Relaxed surfaces of AsVO5 (P212121)

Miller indices refer to the conventional cell with roughly a = 11.2 Å, b = 5.1 Å, c = 6.5 Å. A slab's termination, or an adsorbate's site, needn't be the most stable one. Unless it was free, the lattice is the bulk crystal's, which may come from another functional.

A (100) slab with H2O added as an adsorbate (8 As, 2 H, 41 O and 8 V atoms), relaxed in r2SCAN+U with the first 16 atoms held:
59
Lattice="5.0704 6.4233 0 -5.0704 6.4233 0 0 0 25.1739" pbc="T T F"
O 0.845 4.151 5.146
O 0.846 10.571 5.143
As 1.299 3.503 6.528
As 1.3 9.931 6.528
O -2.13 3.038 6.748
O -2.132 9.455 6.745
O -1.59 6.696 6.905
O 3.468 6.699 6.906
O 0.516 2.052 7.066
O 0.518 8.483 7.076
V -1.204 1.688 7.456
V -1.202 8.11 7.458
O 1.111 4.588 7.899
O 1.113 11.024 7.893
O -1.449 8.139 9.184
O 3.629 8.143 9.183
V 0.979 5.036 9.581
V 0.979 11.466 9.575
O -0.542 5.774 9.766
O 4.528 5.776 9.77
O -2.932 6.173 10.036
O 2.136 6.18 10.02
O 1.059 10.071 10.53
O 1.06 3.656 10.557
As -1.455 7.126 10.66
As 3.609 7.132 10.658
O 0.14 1.315 11.143
O 0.146 7.738 11.133
O -2.389 8.327 11.532
O 2.678 8.334 11.53
As 1.079 2.501 12.029
As 1.075 8.941 12.007
O -1.446 5.984 12.14
O 3.59 5.993 12.135
O -0.396 9.897 12.648
O -0.394 3.449 12.683
O 2 3.856 12.917
O 1.997 10.297 12.894
V -1.551 4.599 13.107
V 3.514 4.606 13.103
O 1.11 1.458 13.485
O 1.082 7.931 13.482
O -1.444 5.054 14.793
O 3.656 5.072 14.782
V -3.739 7.969 15.215
V 1.316 7.977 15.207
O -2.022 7.59 15.637
O 3.039 7.622 15.586
O 0.949 2.994 15.655
O 0.912 9.39 15.752
O 0.407 6.617 15.918
O -4.692 6.65 15.97
As 3.813 6.175 16.14
As -1.229 6.143 16.153
O 3.314 5.536 17.515
O -1.63 5.496 17.556
H 1.632 4.484 18.235
O 0.915 3.851 18.36
H 0.119 4.387 18.448

A (100) slab with H2O added as an adsorbate (8 As, 2 H, 41 O and 8 V atoms), relaxed in r2SCAN+U with the first 16 atoms held:
59
Lattice="5.0704 6.4233 0 -5.0704 6.4233 0 0 0 25.1739" pbc="T T F"
O 0.845 4.151 5.146
O 0.846 10.571 5.143
As 1.299 3.503 6.528
As 1.3 9.931 6.528
O -2.13 3.038 6.748
O -2.132 9.455 6.745
O -1.59 6.696 6.905
O 3.468 6.699 6.906
O 0.516 2.052 7.066
O 0.518 8.483 7.076
V -1.204 1.688 7.456
V -1.202 8.11 7.458
O 1.111 4.588 7.899
O 1.113 11.024 7.893
O -1.449 8.139 9.184
O 3.629 8.143 9.183
V 0.955 5.036 9.57
V 0.937 11.463 9.58
O -0.593 5.727 9.77
O 4.499 5.792 9.793
O 2.09 6.211 9.934
O -2.977 6.192 10.012
O 1.06 3.629 10.525
As -1.487 7.1 10.638
O 0.985 10.106 10.582
As 3.565 7.152 10.667
O 0.117 7.675 11.136
O 0.088 1.286 11.292
O -2.41 8.281 11.537
O 2.614 8.383 11.476
As 1.116 2.558 12.026
As 0.994 8.895 12.038
O -1.55 5.954 12.134
O 3.348 6.002 12.075
O -0.348 3.515 12.673
O -0.471 9.763 12.687
O 2.077 3.86 12.858
O 2.01 10.217 12.958
V -1.541 4.59 13.121
V 3.574 4.69 13.139
H -4.527 6.462 13.146
H 1.044 11.356 13.309
O 1.083 7.843 13.488
O 0.323 11.999 13.491
O 1.113 1.605 13.561
O -1.465 5.088 14.784
O 3.258 5.173 14.828
V 1.197 7.986 15.224
V 1.248 1.595 15.317
O 0.716 9.419 15.65
O -2.137 7.57 15.748
O 2.886 7.716 15.746
O 0.902 3.021 15.861
O 0.209 0.315 15.974
O 0.304 6.64 15.992
As -1.315 6.12 16.21
As 3.648 6.21 16.19
O -1.757 5.384 17.551
O 3.27 5.55 17.59

A (100) slab with NH3 added as an adsorbate (8 As, 3 H, 1 N, 40 O and 8 V atoms), relaxed in r2SCAN+U with the first 16 atoms held:
60
Lattice="5.0704 6.4233 0 -5.0704 6.4233 0 0 0 25.1739" pbc="T T F"
O 0.845 4.151 5.146
O 0.846 10.571 5.143
As 1.299 3.503 6.528
As 1.3 9.931 6.528
O -2.13 3.038 6.748
O -2.132 9.455 6.745
O -1.59 6.696 6.905
O 3.468 6.699 6.906
O 0.516 2.052 7.066
O 0.518 8.483 7.076
V -1.204 1.688 7.456
V -1.202 8.11 7.458
O 1.111 4.588 7.899
O 1.113 11.024 7.893
O -1.449 8.139 9.184
O 3.629 8.143 9.183
V 0.993 5.021 9.576
V 0.977 11.455 9.576
O -0.544 5.728 9.794
O 4.523 5.76 9.777
O 2.116 6.222 9.938
O -2.927 6.165 10.003
O 1.176 3.625 10.518
O 1.122 10.05 10.513
As 3.581 7.131 10.643
As -1.448 7.097 10.652
O 0.128 1.281 11.157
O 0.144 7.704 11.169
O -2.421 8.187 11.614
O 2.648 8.288 11.594
As 1.084 2.483 12.015
O 3.459 5.949 12.048
As 1.043 8.961 12.026
O -1.469 5.969 12.147
O -0.405 3.501 12.502
O -0.417 9.928 12.51
O 2.005 10.303 12.939
O 2.026 3.666 12.952
V -1.526 4.584 13.09
V 3.505 4.641 13.096
O 0.8 1.564 13.598
O 1.004 8.029 13.58
H 1.639 6.182 13.923
N 2.16 5.505 14.477
O -0.524 11.67 14.474
O -1.045 4.983 14.762
H 1.526 4.808 14.867
O -2.17 7.339 15.276
V -3.8 7.992 15.255
V 1.31 8.158 15.309
O 3.035 7.747 15.625
As 3.538 6.041 15.693
O 1.088 9.624 15.802
O 1.388 3.162 15.967
O 0.283 0.575 16.112
As -1.235 6.108 16.086
O 0.254 6.955 16.155
H 1.955 3.595 16.64
O 3.249 5.197 17.041
O -1.793 5.478 17.44

A (100) slab with NH3 added as an adsorbate (8 As, 3 H, 1 N, 40 O and 8 V atoms), relaxed in r2SCAN+U with the first 16 atoms held:
60
Lattice="5.0704 6.4233 0 -5.0704 6.4233 0 0 0 25.1739" pbc="T T F"
O 0.845 4.151 5.146
O 0.846 10.571 5.143
As 1.299 3.503 6.528
As 1.3 9.931 6.528
O -2.13 3.038 6.748
O -2.132 9.455 6.745
O -1.59 6.696 6.905
O 3.468 6.699 6.906
O 0.516 2.052 7.066
O 0.518 8.483 7.076
V -1.204 1.688 7.456
V -1.202 8.11 7.458
O 1.111 4.588 7.899
O 1.113 11.024 7.893
O -1.449 8.139 9.184
O 3.629 8.143 9.183
V 0.975 5.044 9.574
V 0.976 11.447 9.586
O -0.544 5.777 9.765
O 4.528 5.775 9.768
O -2.933 6.163 10.041
O 2.137 6.173 10.03
O 1.048 3.645 10.528
O 1.036 10.06 10.545
As -1.466 7.129 10.658
As 3.614 7.127 10.654
O 0.144 1.308 11.143
O 0.136 7.727 11.152
O -2.395 8.335 11.528
O 2.678 8.322 11.53
As 1.072 2.522 11.997
O -1.459 5.998 12.141
O 3.619 5.986 12.136
As 1.076 8.898 12.056
O -0.401 3.463 12.657
O -0.407 9.883 12.68
O 1.987 3.881 12.882
O 1.995 10.313 12.863
V -1.563 4.604 13.088
V 3.508 4.604 13.096
O 1.103 1.517 13.482
O 1.112 7.931 13.532
O -1.49 5.058 14.787
O 3.604 5.061 14.798
V -3.763 7.995 15.202
O 3.165 7.741 15.315
V 1.353 8.158 15.311
O 0.909 9.658 15.477
O -2.067 7.637 15.654
O 0.885 2.978 15.761
O 0.361 6.713 15.796
O -4.659 6.616 15.909
As 3.8 6.292 16.006
As -1.229 6.181 16.089
O 3.254 5.838 17.448
O -1.583 5.551 17.519
N 1.674 8.248 17.519
H 2.288 9.026 17.743
H 2.085 7.384 17.88
H 0.793 8.416 17.992

A (100) slab (8 As, 40 O and 8 V atoms), relaxed in r2SCAN+U with the first 16 atoms held:
56
Lattice="5.0704 6.4233 0 -5.0704 6.4233 0 0 0 25.1739" pbc="T T F"
O 0.845 4.151 5.146
O 0.846 10.571 5.143
As 1.299 3.503 6.528
As 1.3 9.931 6.528
O -2.13 3.038 6.748
O -2.132 9.455 6.745
O -1.59 6.696 6.905
O 3.468 6.699 6.906
O 0.516 2.052 7.066
O 0.518 8.483 7.076
V -1.204 1.688 7.456
V -1.202 8.11 7.458
O 1.111 4.588 7.899
O 1.113 11.024 7.893
O -1.449 8.139 9.184
O 3.629 8.143 9.183
V 0.978 5.039 9.578
V 0.978 11.464 9.576
O -0.543 5.772 9.771
O 4.527 5.773 9.77
O -2.934 6.176 10.031
O 2.136 6.179 10.023
O 1.064 3.65 10.542
O 1.062 10.07 10.533
As -1.46 7.128 10.66
As 3.611 7.129 10.658
O 0.143 1.31 11.142
O 0.143 7.735 11.138
O -2.393 8.327 11.536
O 2.677 8.33 11.531
As 1.075 2.51 12.018
As 1.075 8.935 12.013
O -1.463 5.991 12.14
O 3.599 5.991 12.137
O -0.401 9.885 12.645
O -0.401 3.459 12.651
O 1.991 3.866 12.907
O 1.99 10.293 12.899
V -1.557 4.599 13.098
V 3.513 4.6 13.096
O 1.088 1.497 13.493
O 1.089 7.924 13.488
O -1.42 5.039 14.781
O 3.656 5.041 14.778
V -3.737 7.951 15.219
V 1.333 7.954 15.215
O -2.016 7.581 15.598
O 3.052 7.58 15.597
O 0.944 2.942 15.772
O 0.946 9.369 15.766
O -4.667 6.606 15.931
O 0.404 6.609 15.929
As -1.234 6.132 16.145
As 3.835 6.133 16.145
O -1.692 5.494 17.53
O 3.377 5.489 17.527
